Relaxed point defects in CuLi5Si3O9 (P21)

Each is one defect in a periodic cell, named by the atoms that it adds and removes. Nearby atoms may have rearranged, and its site needn't be the most stable one. Unless it was free, the lattice is the bulk crystal's, which may come from another functional.

One Si vacancy (Cu6Li30O54Si17, charge -4), loosely relaxed in r2SCAN:
107
Lattice="-9.3568 4.6997 0.053 4.6035 4.6997 8.2136 4.7533 4.6997 -8.2665" pbc="T T T"
Si 0.839 7.012 -7.806
O 0.757 6.655 -6.247
Li -2.108 9.702 -6.05
Li 0.768 4.694 -5.882
Si 3.719 4.59 -5.846
O -2.599 6.606 -5.823
O 3.737 6.158 -5.568
O 2.382 4.009 -5.174
Li -0.836 7.067 -5.212
Li 2.293 7.136 -5.088
Si -3.91 6.954 -4.966
O -4.292 8.57 -5.037
O -0.745 9.016 -4.845
Li 2.45 4.702 -3.364
O -3.845 6.491 -3.431
Si -0.749 4.65 -3.284
O 5.527 6.816 -3.334
Si -0.753 9.377 -3.287
Li 2.446 9.413 -3.255
O 2.148 6.607 -3.239
Li -3.86 9.681 -3.243
O -0.499 6.311 -3.123
O -7.139 6.569 -3.14
O -0.424 11.014 -3.087
O 0.654 3.981 -2.686
Li 3.909 7.059 -2.58
O 0.591 8.65 -2.612
O -2.071 8.982 -2.47
Si 0.93 2.37 -2.399
O -2.009 4.236 -2.4
Li -5.399 7.012 -2.424
Si 0.861 7.017 -2.415
Li -2.395 7.02 -2.324
Li 6.992 7.056 -2.339
O 3.918 4.264 -2.136
O 3.856 9.02 -2.06
O 0.982 6.666 -0.863
O 1.054 2.157 -0.83
O 0.995 11.36 -0.8
Si 3.902 4.695 -0.604
Li -2.305 9.413 -0.592
Li 7.116 9.449 -0.569
Li -2.244 4.55 -0.519
Si 3.839 9.387 -0.518
O -2.689 1.878 -0.43
Si -5.465 4.664 -0.449
O -5.175 6.325 -0.359
O 4.14 6.337 -0.43
O -2.596 6.602 -0.448
O -2.608 11.327 -0.354
O 4.057 11.035 -0.309
Cu -0.705 6.894 0.001
Cu -0.725 11.662 -0.007
Cu 0.684 9.228 0.059
Cu 0.224 0.871 0.211
Cu 0.749 4.337 0.195
O -4.128 8.682 0.223
O -4.106 3.982 0.294
O 2.638 4.323 0.282
O 5.168 8.681 0.252
O 2.567 8.925 0.34
Si -3.869 7.032 0.418
Si 5.424 7.032 0.388
O -6.704 4.302 0.463
Li 2.265 6.925 0.489
Li -6.913 7.056 0.475
Li 2.202 11.872 0.552
O -0.99 4.383 0.847
O 8.412 8.917 0.779
O -1.077 9.018 0.775
O 5.336 6.586 1.917
O -3.859 6.668 1.969
Li -3.905 4.71 2.349
O 2.057 6.779 2.343
O -6.838 6.888 2.261
Li 2.243 9.192 2.274
Li -3.969 9.388 2.338
Li 2.312 4.163 2.352
Si -0.887 4.851 2.384
O -0.814 6.551 2.425
Si -0.92 9.319 2.357
O -0.65 10.955 2.54
Cu 0.764 2.014 2.686
Li 3.782 6.988 3.032
O 0.413 8.635 3.026
O -2.198 4.357 3.171
O 0.554 4.77 3.163
Si 0.695 6.815 3.2
Li -5.355 7.115 3.173
Li -2.468 7.092 3.225
O -2.276 9.006 3.152
Li -2.502 11.558 3.175
O 3.914 4.377 3.434
O 3.797 8.987 3.374
O 0.743 6.86 4.807
Li 0.791 4.015 4.936
Si 3.897 4.692 4.998
Li 0.759 9.085 5.04
Li -2.305 9.357 5.04
O -2.54 6.629 5.094
O 4.167 6.34 5.174
O -4.107 8.657 5.695
O 2.601 4.306 5.835
Si -3.842 7.038 5.913
Li -0.8 6.973 5.865
Li 2.227 6.963 5.963
O -0.859 8.937 6.228

One Si vacancy (Cu6Li30O54Si17, charge -3, atomic moments summing to 0.9 μB), loosely relaxed in r2SCAN:
107
Lattice="-9.3568 4.6997 0.053 4.6035 4.6997 8.2136 4.7533 4.6997 -8.2665" pbc="T T T"
Si 0.847 7.018 -7.81
O 0.811 6.655 -6.25
Li -2.201 9.592 -6.071
Li 0.809 4.715 -5.871
Si 3.806 4.654 -5.873
O -2.58 6.609 -5.843
O 3.995 6.223 -5.659
Li -0.797 7.076 -5.226
O 2.472 4.132 -5.149
Li 2.401 7.098 -5.121
O -4.198 8.617 -5.098
Cu 5.7 6.852 -4.96
Si -3.883 6.988 -4.988
O -0.779 9.01 -4.856
O -3.838 6.553 -3.444
Si -0.753 4.657 -3.298
Li 2.454 4.711 -3.325
O 2.166 6.618 -3.258
Si -0.764 9.374 -3.299
Li 2.437 9.412 -3.282
O -7.145 6.58 -3.169
O -0.49 6.314 -3.136
O 5.438 6.761 -3.135
Li -3.882 9.577 -3.101
O -0.451 11.015 -3.115
O 0.639 3.97 -2.697
O 0.585 8.654 -2.63
O -2.076 8.992 -2.462
Si 0.909 2.353 -2.436
O -2.03 4.253 -2.43
Li -5.415 7.009 -2.413
Si 0.87 7.025 -2.438
Li 3.822 7.099 -2.426
Li -2.377 7.037 -2.321
Li 7.007 7.067 -2.276
O 3.91 4.254 -2.106
O 3.837 9.045 -2.038
O 1.013 2.11 -0.868
O 1.005 6.68 -0.883
O 0.977 11.341 -0.833
Si 3.893 4.684 -0.572
Li -2.296 9.401 -0.572
Li 7.063 9.435 -0.58
O -2.709 1.866 -0.463
Li -2.255 4.579 -0.53
Si -5.471 4.66 -0.465
Si 3.834 9.399 -0.49
O -5.185 6.324 -0.367
O 4.122 6.33 -0.384
O -2.598 6.614 -0.449
O 4.043 11.041 -0.275
O -2.617 11.319 -0.339
Cu 0.173 0.734 -0.011
Cu -0.696 6.85 -0.017
Cu 0.689 9.247 0.026
Cu -0.721 11.68 -0.006
Cu 0.728 4.406 0.138
O -4.134 8.679 0.247
O -4.118 3.983 0.288
O 2.614 4.294 0.287
O 5.171 8.68 0.254
O -6.73 4.286 0.414
Li -6.966 7.032 0.433
Si -3.877 7.024 0.418
Si 5.422 7.031 0.412
O 2.568 8.921 0.369
Li 2.252 6.947 0.506
Li 2.213 11.854 0.504
O -1.001 4.395 0.816
O 8.399 8.918 0.764
O -1.052 9.006 0.784
O 5.363 6.609 1.95
O -3.881 6.653 1.966
O -6.999 6.771 2.205
Li 2.297 9.346 2.248
Li 2.261 4.277 2.294
Li -3.912 4.688 2.342
Si -0.854 4.736 2.389
O 2.04 6.693 2.371
Li -3.958 9.382 2.363
Si -0.924 9.358 2.351
O -0.69 6.438 2.509
O -0.642 10.987 2.543
Li 3.783 7 3.037
O 0.438 8.689 3.039
O -2.22 4.342 3.146
O 0.5 4.29 3.136
Li 6.88 6.964 3.122
Li -5.432 7.081 3.067
Li -2.438 7.026 3.196
Si 0.718 7.002 3.21
O -2.248 8.974 3.15
O 3.867 4.32 3.397
O 3.802 8.997 3.356
O 0.751 6.768 4.788
Li 0.726 4.238 5.042
Si 3.871 4.671 4.956
Li -2.314 9.352 5.029
O 4.155 6.323 5.107
O -2.548 6.627 5.076
Li 0.762 9.249 5.096
O -4.129 8.65 5.66
O 2.578 4.291 5.809
Li -0.808 6.979 5.845
Si -3.859 7.03 5.881
Li 2.23 6.983 5.953
O -0.838 8.948 6.204

One interstitial O atom (Cu6Li30O55Si18, charge -2), loosely relaxed in r2SCAN:
109
Lattice="-9.3568 4.6997 0.053 4.6035 4.6997 8.2136 4.7533 4.6997 -8.2665" pbc="T T T"
O -0.948 7.71 -7.717
O 0.854 6.568 -6.332
Li -2.283 9.55 -5.988
Li 0.794 4.724 -5.915
Si 3.787 4.683 -5.832
O -2.662 6.597 -5.771
Li -0.856 7.273 -5.729
O 4.121 6.296 -5.641
Li 2.237 7.068 -5.15
O 2.481 4.223 -5.063
O -4.215 8.652 -5.1
Si 5.466 7.024 -4.952
Si -3.93 7.002 -4.901
O -0.79 9.057 -4.913
O 5.517 6.566 -3.421
Si -0.769 4.681 -3.322
O 2.193 6.558 -3.306
O -3.881 6.664 -3.341
Si -0.745 9.339 -3.338
Li 2.413 4.655 -3.233
Li 2.451 9.318 -3.242
O -0.473 6.308 -3.098
O -7.154 6.588 -3.086
Li -3.842 9.325 -3.062
O -0.465 10.99 -3.147
Li -3.903 4.721 -2.908
O 0.608 3.976 -2.706
O 0.62 8.625 -2.695
O -2.063 4.325 -2.451
Si 0.914 7.001 -2.478
O -2.034 8.944 -2.474
Si 0.887 2.377 -2.393
Li 3.886 6.848 -2.433
Li -2.312 7.009 -2.287
Li 6.981 7.026 -2.29
Li -5.451 6.956 -2.222
O 3.873 8.69 -2.11
O 3.899 4.275 -2.037
O 1.111 6.674 -0.908
O 0.962 2.238 -0.804
O 4.591 10.737 -0.802
O 0.832 11.218 -0.83
Si 3.997 9.252 -0.619
Si 3.944 4.63 -0.482
Li -2.235 4.695 -0.505
Li -2.212 9.314 -0.539
Li 6.918 9.607 -0.534
O -2.46 6.705 -0.36
O -2.565 11.209 -0.384
O -2.576 2.143 -0.333
Si -5.51 4.559 -0.257
O 4.157 6.278 -0.32
O -5.087 6.354 -0.334
Cu -0.759 2.321 -0.087
Cu -0.576 6.946 -0.07
Cu 0.857 4.553 0.132
Cu 0.807 9.188 0.094
Cu -0.692 11.967 0.075
Cu -8.772 4.748 0.177
O -3.872 4.234 0.307
O 5.263 8.548 0.252
O -4.049 8.686 0.282
O 2.709 9.03 0.335
Si -4.048 2.458 0.417
O 2.707 4.216 0.444
O -6.961 5.013 0.396
Si 5.514 6.925 0.434
Li -6.983 6.902 0.547
Si -3.814 7.014 0.454
Li 2.347 7.038 0.492
Li 1.995 11.721 0.561
O -0.889 4.429 0.835
O -0.94 9.049 0.848
O 8.222 9.048 0.803
O 5.455 6.535 1.985
O -3.881 6.709 2.03
Li 2.376 9.43 2.234
Li 2.367 4.633 2.308
Li -3.895 4.747 2.286
Si -0.896 4.714 2.41
O 2.055 6.628 2.385
Li -3.916 9.291 2.422
Si -0.9 9.363 2.423
O -7.314 6.752 2.537
O -0.613 6.334 2.64
O -0.687 10.997 2.657
O -2.246 4.302 3.139
Li -5.5 7.048 3.117
Li 3.853 7.009 3.051
O 0.468 8.674 3.117
O 0.392 3.97 3.198
Li 6.877 7 3.211
O -2.201 8.92 3.224
Li -2.434 7.007 3.275
Si 0.77 7.029 3.261
O 3.8 8.961 3.348
O 3.836 4.29 3.455
O 0.817 6.646 4.808
Si 3.853 4.647 5.016
O -2.539 6.557 5.149
Li -2.3 9.358 5.139
Li 0.721 4.716 5.21
O 4.159 6.293 5.153
O -4.154 8.602 5.726
O 2.537 4.284 5.859
Si -3.886 6.963 5.892
Li -0.797 7.046 5.911
Li 2.204 7.121 5.998
O -0.881 8.936 6.346

One interstitial Li atom (Cu6Li31O54Si18, charge +1), loosely relaxed in r2SCAN:
109
Lattice="-9.3568 4.6997 0.053 4.6035 4.6997 8.2136 4.7533 4.6997 -8.2665" pbc="T T T"
Si 0.821 6.99 -7.775
O 0.78 6.619 -6.228
Li -2.305 9.353 -5.941
Li 0.79 4.678 -5.835
Si 3.821 4.658 -5.847
O -2.572 6.669 -5.822
O 4.105 6.289 -5.647
O 2.502 4.241 -5.07
Li 2.3 7.032 -5.104
Li -0.792 7.053 -5.137
O -4.172 8.669 -5.089
Si 5.471 6.975 -4.978
Si -3.862 7.023 -4.938
O -0.832 9.019 -4.826
O 5.559 6.598 -3.438
O -3.793 6.657 -3.381
O 2.245 6.635 -3.256
Si -0.761 9.387 -3.268
Li 2.465 9.38 -3.284
Si -0.746 4.673 -3.231
Li 2.443 4.7 -3.218
Li -3.811 4.702 -3.076
O -0.438 6.328 -3.094
O -0.463 11.034 -3.106
O -7.128 6.607 -3.015
Li -3.844 9.359 -3.026
O 0.635 8.686 -2.677
O 0.618 3.977 -2.557
Si 0.934 7.075 -2.482
O -2.04 4.298 -2.363
Li 3.936 7.005 -2.39
O -2.032 8.995 -2.375
Si 0.907 2.356 -2.311
Li 7.01 7.048 -2.313
Li -5.396 7.069 -2.347
Li -2.323 7.043 -2.236
O 3.893 4.302 -2.002
O 3.924 8.971 -2.037
O 1.082 6.791 -0.897
O 0.987 11.371 -0.821
O 0.964 2.081 -0.707
Li 6.978 9.242 -0.558
Si -5.39 4.65 -0.505
Li -2.213 4.674 -0.47
Si 3.857 9.384 -0.497
Li -2.348 9.457 -0.518
O -2.69 1.807 -0.397
Si 3.85 4.646 -0.442
O -5.116 6.302 -0.372
O -2.656 11.376 -0.353
O 4.088 6.305 -0.257
O -2.532 6.611 -0.328
O 4.085 11.041 -0.337
Cu -0.844 1.911 -0.182
Cu 0.394 5.221 -0.224
Cu -0.691 7.302 0.035
Cu -0.751 11.637 -0.047
Cu -8.641 4.477 0.107
Cu 0.696 9.395 0.062
O -4.107 3.949 0.311
O -4.121 8.673 0.315
O 5.153 8.679 0.315
O 2.598 4.179 0.445
O -6.719 4.376 0.373
O 2.566 9.009 0.374
Li -6.805 6.597 0.502
Si -3.85 7.029 0.48
Si 5.412 7.029 0.487
Li 2.309 7.105 0.531
Li 2.299 11.741 0.509
Li 1.003 3.229 0.846
O -0.742 4.169 0.817
O 8.345 9.011 0.791
O -1.049 9.119 0.845
O -3.975 6.628 2.02
O 5.413 6.633 2.03
Li 2.454 4.784 2.291
Li 2.35 9.418 2.276
Li -3.972 4.696 2.4
Si -0.861 4.655 2.37
O -7.397 6.65 2.364
O 2.06 6.661 2.391
Li -3.936 9.387 2.433
Si -0.928 9.4 2.433
O -0.603 6.282 2.557
O -0.637 11.017 2.653
O 0.459 3.935 3.128
O -2.227 4.258 3.068
Li -5.551 7.069 3.112
Li 3.837 7.058 3.113
O 0.432 8.661 3.085
Li -2.469 7.022 3.216
Si 0.745 7.015 3.234
Li 6.882 7.027 3.242
O -2.239 8.955 3.209
O 3.845 4.306 3.442
O 3.806 8.995 3.43
O 0.779 6.626 4.785
Si 3.875 4.667 5.003
O -2.54 6.592 5.076
Li -2.308 9.379 5.068
Li 0.782 4.697 5.159
O 4.175 6.317 5.184
O -4.121 8.653 5.719
O 2.558 4.275 5.825
Li -0.819 7.007 5.822
Si -3.851 7.017 5.869
Li 2.214 7.054 5.936
O -0.785 8.925 6.182

One interstitial Cu atom (Cu7Li30O54Si18, charge +1), loosely relaxed in r2SCAN:
109
Lattice="-9.3568 4.6997 0.053 4.6035 4.6997 8.2136 4.7533 4.6997 -8.2665" pbc="T T T"
Si 0.836 7.006 -7.785
O 0.825 6.642 -6.234
Li -2.293 9.412 -5.936
Li 0.792 4.703 -5.833
Si 3.814 4.688 -5.824
O -2.545 6.685 -5.823
O 4.071 6.307 -5.512
O 2.491 4.225 -5.085
Li -0.772 7.082 -5.141
O -4.173 8.677 -5.1
Si -3.854 7.027 -4.966
Li 2.267 7.085 -5.04
Si 5.436 7.042 -4.877
O -0.821 9.055 -4.8
O -3.799 6.648 -3.412
O 5.599 6.606 -3.364
Si -0.742 4.675 -3.239
Li 2.455 4.703 -3.233
O 2.245 6.634 -3.192
Si -0.749 9.384 -3.231
Li 2.441 9.401 -3.212
Li -3.821 4.706 -3.081
O -0.43 6.322 -3.086
O -7.095 6.621 -3.129
Li -3.809 9.365 -3.055
O -0.455 11.031 -3.062
O 0.624 3.956 -2.586
O 0.625 8.668 -2.606
Si 0.923 2.332 -2.445
O -2.037 4.306 -2.37
Si 0.926 7.048 -2.412
Li 3.947 7.044 -2.366
Li -5.384 7.064 -2.397
O -2.036 8.988 -2.366
Li -2.331 7.037 -2.245
Li -2.297 11.756 -2.231
O 3.946 4.296 -2.064
O 3.932 9.001 -2.014
O 0.982 1.913 -0.875
O 1.053 6.713 -0.837
O 1.018 11.41 -0.806
Cu -0.886 1.658 -0.497
O -2.728 1.791 -0.466
Si -5.399 4.675 -0.48
Li -2.176 4.677 -0.469
Si 3.936 4.68 -0.519
Li 6.928 9.152 -0.55
Li -2.295 9.449 -0.512
Si 3.859 9.401 -0.474
O -5.125 6.33 -0.356
O 4.148 6.333 -0.337
O -2.524 6.598 -0.324
O 4.072 11.054 -0.296
O -2.597 11.422 -0.315
Cu 0.77 4.903 -0.035
Cu -0.659 7.058 -0.004
Cu 0.695 9.346 0.041
Cu -0.695 11.631 -0.004
Cu -8.598 4.458 0.178
O -4.095 3.964 0.305
O -4.073 8.69 0.274
O 5.16 8.691 0.332
O 2.671 4.221 0.357
O -6.697 4.349 0.418
Li -6.799 6.947 0.389
O 2.569 8.996 0.384
Si -3.836 7.042 0.475
Si 5.431 7.042 0.481
Li 2.31 7.097 0.535
Li 2.331 11.747 0.522
O -1.025 9.04 0.82
O 8.354 9.106 0.796
O -0.868 4.27 0.914
Cu 0.454 2.769 0.955
O 5.385 6.613 2.011
O -3.976 6.667 2.02
Li 2.395 4.701 2.24
O 1.896 2.035 2.345
Li 2.347 9.44 2.276
Li -3.984 4.728 2.402
O 2.033 6.625 2.385
Li -3.945 9.373 2.421
Si -0.909 9.391 2.39
Si -0.93 4.712 2.474
O -0.642 6.335 2.589
O -0.61 11.02 2.575
Li -5.55 7.048 3.118
Li 3.812 7.057 3.082
O 0.457 8.683 3.071
O -2.297 4.316 3.167
Si 0.735 7.034 3.233
Li 6.902 7.008 3.163
Li -2.479 7.056 3.232
O -2.224 8.981 3.182
O 0.353 3.994 3.314
O 3.81 4.259 3.402
O 3.803 9.003 3.42
O 0.762 6.671 4.789
Si 3.866 4.657 4.95
Li -2.292 9.384 5.041
O 4.18 6.314 5.056
O -2.533 6.619 5.089
Li 0.775 4.757 5.19
O -4.126 8.666 5.675
O 2.57 4.298 5.821
Li -0.826 7.04 5.835
Si -3.841 7.042 5.883
Li 2.168 7.115 5.899
O -0.801 8.96 6.201

One interstitial Si atom (Cu6Li30O54Si19, charge +2), loosely relaxed in r2SCAN:
109
Lattice="-9.3568 4.6997 0.053 4.6035 4.6997 8.2136 4.7533 4.6997 -8.2665" pbc="T T T"
Cu -3.878 9.045 -8.128
Si 0.857 7.018 -7.702
O 0.813 6.604 -6.164
Li -2.261 9.391 -5.95
Si 3.822 4.668 -5.862
Li 0.778 4.649 -5.804
O -2.519 6.671 -5.818
O 4.098 6.292 -5.657
O 2.508 4.219 -5.099
Si 5.473 7.032 -5.068
Li -0.779 7.092 -5.132
O -4.192 8.639 -5.11
Si -3.848 6.992 -4.993
Li 2.284 7.023 -4.959
O -0.794 9.015 -4.809
O 5.538 6.769 -3.488
O -3.785 6.558 -3.443
Si -0.744 9.402 -3.259
Li 2.552 4.682 -3.232
Si -0.58 4.633 -3.101
O -7.007 6.5 -3.149
O 2.25 6.59 -3.1
Li -3.813 9.49 -3.1
Li 2.453 9.46 -3.102
O -0.419 11.041 -3.107
O -0.386 6.273 -2.953
O 0.819 3.861 -2.689
O 0.615 8.689 -2.601
Si 1.024 2.212 -2.451
Li -5.346 7.025 -2.361
Li 3.96 7.086 -2.387
O -2.055 9.056 -2.405
Si 0.955 7.1 -2.343
Li 7.017 7.071 -2.324
Li -2.399 7.165 -2.279
O 4.026 4.281 -2.036
O 3.942 9 -1.981
O -1.579 4.173 -1.812
O 1.039 1.811 -0.884
O 1.057 11.361 -0.839
O 1.075 6.942 -0.732
Si 4.024 4.691 -0.494
Li -2.87 4.834 -0.541
Li 6.955 9.222 -0.548
Li -2.228 9.407 -0.505
Si -5.499 4.673 -0.414
O -2.628 6.639 -0.417
Si 3.914 9.408 -0.441
O -2.6 1.884 -0.305
Si -0.613 4.03 -0.335
O -5.209 6.324 -0.25
O 4.196 6.351 -0.34
O 4.171 11.052 -0.318
O -2.561 11.391 -0.311
Cu 1.202 5.068 -0.206
Cu -0.694 1.775 -0.07
Cu -0.674 11.591 -0.054
Cu -0.735 6.818 0.016
Cu 0.719 9.463 -0.039
O -4.017 8.713 0.334
O 5.231 8.701 0.334
O -4.212 3.956 0.407
O -6.779 4.234 0.424
O 2.789 4.233 0.425
Li 2.281 2.351 0.486
Si -3.883 7.058 0.508
Si 5.479 7.051 0.49
O 2.643 9.069 0.468
Li 2.364 11.673 0.53
Li 2.404 7.209 0.604
O 8.34 9.146 0.743
O -0.928 8.871 0.784
O -1.604 4.331 0.95
O -3.904 6.634 2.041
O 5.391 6.652 2.029
Li 2.379 4.668 2.262
Si -0.886 9.331 2.328
Li 2.322 9.44 2.338
O -7.34 6.627 2.411
O 2.033 6.589 2.369
Li -3.947 9.393 2.42
Li -3.941 4.702 2.46
Si -1.053 4.683 2.476
O -0.651 6.284 2.545
O -0.577 10.965 2.506
O 0.377 3.955 2.902
Li -5.538 7.026 3.096
Li 3.794 7.003 3.135
O 0.451 8.627 3.081
O -2.214 8.975 3.125
Si 0.734 6.975 3.219
Li -2.465 7.081 3.23
Li -2.409 11.667 3.212
O -2.265 4.265 3.388
O 3.815 4.254 3.414
O 3.61 8.942 3.641
O 0.79 6.632 4.786
Si 3.88 4.65 4.958
Li -2.259 9.284 5.015
Li 0.559 9.361 4.962
Li 0.743 4.632 5.141
O 4.221 6.297 5.075
O -2.479 6.68 5.088
O -4.128 8.66 5.7
O 2.559 4.377 5.834
Si -3.817 7.042 5.86
Li -0.774 7.014 5.899
Li 2.26 6.71 5.971
O -0.751 8.97 6.262

One interstitial Si atom (Cu6Li30O54Si19, charge +1, atomic moments summing to 0.8 μB), loosely relaxed in r2SCAN:
109
Lattice="-9.3568 4.6997 0.053 4.6035 4.6997 8.2136 4.7533 4.6997 -8.2665" pbc="T T T"
Si 0.829 7.011 -7.731
O 0.795 6.629 -6.178
Li -2.27 9.399 -5.963
Si 3.819 4.67 -5.859
Li 0.754 4.678 -5.789
O -2.528 6.664 -5.803
O 4.091 6.285 -5.62
O 2.488 4.227 -5.123
Si 5.467 7.038 -5.057
Li -0.782 7.093 -5.137
O -4.202 8.632 -5.1
Si -3.858 6.987 -4.982
Li 2.279 7.034 -4.977
O -0.802 9.025 -4.833
O 5.543 6.764 -3.477
O -3.79 6.554 -3.434
O -6.996 6.525 -3.267
Si -0.742 9.398 -3.28
Li 2.537 4.665 -3.241
Si -0.574 4.62 -3.062
O 2.252 6.58 -3.125
Li -3.816 9.479 -3.098
Li 2.447 9.461 -3.093
O -0.424 11.036 -3.116
O -0.373 6.269 -2.934
O 0.826 3.839 -2.658
O 0.62 8.688 -2.645
Si 1.066 2.184 -2.48
Li -5.369 7.011 -2.372
Li 3.952 7.084 -2.389
O -2.051 9.045 -2.423
Li -2.376 7.145 -2.283
Si 0.972 7.105 -2.348
Li 7.027 7.07 -2.323
O 4.019 4.273 -2.042
O 3.923 9 -1.965
O -1.606 4.162 -1.831
O 1.215 1.673 -0.97
O 1.047 11.344 -0.845
O 1.14 7.018 -0.745
Li 6.958 9.269 -0.552
Si 4.01 4.698 -0.504
Li -2.798 4.855 -0.505
Li -2.228 9.373 -0.509
O -2.692 1.801 -0.352
Si -5.507 4.681 -0.417
O 4.204 6.357 -0.371
O -2.633 6.676 -0.432
Si 3.898 9.407 -0.424
Si -0.585 3.925 -0.277
O 4.101 11.057 -0.3
O -2.555 11.38 -0.312
Cu 1.144 5.111 -0.203
O -5.212 6.327 -0.248
Cu -0.669 11.593 -0.053
Cu -0.659 1.742 -0.017
Cu -0.713 6.786 0.01
Cu 0.74 9.423 -0.017
Cu -8.611 4.395 0.099
O -4.036 8.717 0.335
O 5.229 8.7 0.328
O -4.199 3.957 0.361
O -6.758 4.208 0.45
O 2.772 4.277 0.417
Li 2.22 2.399 0.464
Si -3.887 7.062 0.499
Si 5.478 7.05 0.472
O 2.653 9.052 0.514
Li 2.342 11.674 0.538
Li 2.402 7.194 0.636
O 8.359 9.139 0.747
O -0.93 8.879 0.79
O -1.621 4.382 0.978
O -3.901 6.635 2.033
O 5.376 6.641 2.007
Li 2.36 4.677 2.258
Si -0.889 9.329 2.334
Li -3.927 4.684 2.431
O -7.351 6.637 2.412
O 2.037 6.602 2.411
Li -3.954 9.392 2.414
Li 2.334 9.438 2.371
Si -1.059 4.698 2.487
O -0.581 10.963 2.505
O -0.65 6.295 2.603
O 0.368 3.959 2.925
Li -5.542 7.025 3.079
O 0.445 8.637 3.103
O -2.221 8.961 3.116
Li -2.419 11.687 3.149
Li 3.809 7.021 3.154
Li -2.465 7.073 3.23
Si 0.735 6.986 3.257
O 3.81 4.247 3.403
O -2.266 4.271 3.408
O 3.654 8.956 3.652
O 0.8 6.658 4.827
Si 3.88 4.644 4.949
Li -2.266 9.308 4.997
Li 0.585 9.355 5.006
O 4.237 6.282 5.065
O -2.48 6.668 5.088
Li 0.752 4.666 5.184
O -4.126 8.643 5.675
O 2.567 4.348 5.825
Si -3.819 7.031 5.855
Li -0.787 7.028 5.919
Li 2.3 6.8 6.011
O -0.797 8.989 6.25

O in place of one Li atom (Cu6Li29O55Si18, charge +1), loosely relaxed in r2SCAN:
108
Lattice="-9.3568 4.6997 0.053 4.6035 4.6997 8.2136 4.7533 4.6997 -8.2665" pbc="T T T"
Si 0.684 7.132 -7.67
O 0.802 6.588 -6.184
Li 0.849 4.661 -5.913
Li -2.251 9.37 -5.899
Si 4.001 4.551 -5.788
O 4.219 6.204 -5.761
O -2.542 6.668 -5.786
O 2.583 4.221 -5.156
Li -0.765 7.012 -5.085
Li 2.313 6.96 -5.062
Si 5.527 6.963 -5.01
Si -3.824 6.949 -4.864
O -4.116 8.606 -4.812
O -0.801 8.961 -4.744
O 5.484 6.609 -3.453
Si -0.733 4.655 -3.277
Li 2.492 4.692 -3.261
O -3.792 6.473 -3.339
Li 2.459 9.348 -3.274
O 2.207 6.626 -3.151
Si -0.78 9.355 -3.198
O -0.462 6.311 -3.052
O -7.08 6.6 -3.059
O -0.492 11.009 -3.055
Li -3.829 4.56 -3.005
Li -3.823 9.405 -2.988
O 0.664 3.989 -2.619
O 0.605 8.673 -2.529
Si 0.916 2.362 -2.441
O -2.002 4.212 -2.42
Si 0.885 7.044 -2.377
Li 3.929 7.042 -2.374
Li -5.372 7.034 -2.327
Li 6.922 7.164 -2.326
O -2.051 8.939 -2.318
Li -2.361 6.982 -2.217
O 3.927 4.276 -2.024
O 3.889 8.99 -2.007
O 0.912 2.118 -0.806
O 0.939 6.724 -0.781
O 0.927 11.478 -0.821
Li -2.333 4.523 -0.552
Si 3.892 4.664 -0.479
Li -2.331 9.389 -0.477
Si 3.828 9.386 -0.458
Si -5.656 4.733 -0.387
O -2.665 11.311 -0.389
O -2.781 2.535 -0.344
O 4.111 6.315 -0.301
O -5.297 6.365 -0.257
O -2.648 6.489 -0.311
O 4.067 11.039 -0.283
Cu -8.848 4.948 -0.194
Cu 0.748 4.87 -0.165
Cu 0.626 9.656 -0.16
Cu -0.943 2.294 -0.064
Cu -0.861 11.722 -0.027
Cu -0.799 6.969 0.092
O -7.077 4.457 0.347
O -4.128 8.646 0.324
O 2.47 9.017 0.341
O 2.587 4.261 0.37
O 5.073 8.661 0.377
Si -3.938 6.987 0.522
Si 5.426 7.049 0.462
Li 2.304 7.097 0.537
Li 2.288 2.379 0.562
O -4.567 4.025 0.64
Li 2.168 11.872 0.571
O -0.802 4.113 0.745
O -0.896 8.938 0.796
O -0.428 13.314 1.032
O 5.478 6.609 1.992
O -3.958 6.617 2.068
Si -0.848 4.582 2.318
Li 2.418 4.675 2.271
Li 2.371 9.421 2.254
O -0.564 6.223 2.442
O 2.093 6.585 2.396
Si -0.841 9.326 2.383
Li -3.866 9.377 2.366
Li -3.994 4.704 2.467
O -7.262 6.607 2.482
O -0.567 10.945 2.618
O 0.506 8.601 3.038
O 0.465 3.901 3.075
O -2.203 4.211 3.058
Li 3.879 7.046 3.053
Li -5.51 7.068 3.143
O -2.168 8.9 3.143
Li -2.443 6.986 3.211
Si 0.766 6.953 3.208
Li -2.416 11.692 3.231
O 3.945 4.296 3.3
O 3.853 9.016 3.377
O 0.697 6.621 4.771
Si 3.884 4.696 4.852
O 4.245 6.345 4.973
Li -2.273 9.369 5.014
O -2.566 6.57 5.087
Li 0.702 4.694 5.154
O 2.486 4.274 5.485
O -4.131 8.671 5.628
Si -3.88 7.049 5.836
Li -0.847 7.002 5.894
Li 2.196 6.894 5.967
O -0.872 8.941 6.321
O 3.486 5.377 7.305
